Relaxed crystal structures

ErNi4In (F-43m), relaxed in r2SCAN:
{"group": "F-43m", "cell": {"a": 6.947}, "sites": [["Er", "4a", 0, 0, 0], ["Ni", "16e", 0.6241, 0.6241, 0.6241], ["In", "4c", 0.25, 0.25, 0.25]]}

Er4Ni15BeIn4 (R3m), no spin, relaxed in r2SCAN:
{"group": "R3m", "cell": {"a": 9.871, "c": 11.868}, "sites": [["Er", "3a", 0, 0, 0], ["Er", "9b", 0.1642, 0.8358, 0.3365], ["Ni", "9b", 0.0836, 0.9164, 0.7873], ["Ni", "9b", 0.1667, 0.8333, 0.9593], ["Ni", "9b", 0.251, 0.749, 0.1347], ["Ni", "18c", 0.0838, 0.416, 0.7938], ["Be", "3a", 0, 0, 0.6285], ["In", "3a", 0, 0, 0.2513], ["In", "9b", 0.167, 0.833, 0.5871]]}

Ni32B (Pm-3m), no spin, relaxed in r2SCAN:
{"group": "Pm-3m", "cell": {"a": 6.984}, "sites": [["B", "1a", 0, 0, 0], ["Ni", "6e", 0.2693, 0, 0], ["Ni", "8g", 0.2519, 0.2519, 0.2519], ["Ni", "12h", 0.2549, 0.5, 0], ["Ni", "6f", 0.2516, 0.5, 0.5]]}

Ni32B (P-43m), no spin, relaxed in r2SCAN:
{"group": "P-43m", "cell": {"a": 7.002}, "sites": [["B", "1a", 0, 0, 0], ["Ni", "4e", 0.1476, 0.1476, 0.1476], ["Ni", "12i", 0.3806, 0.3806, 0.1264], ["Ni", "12i", 0.1258, 0.1258, 0.6237], ["Ni", "4e", 0.6248, 0.6248, 0.6248]]}
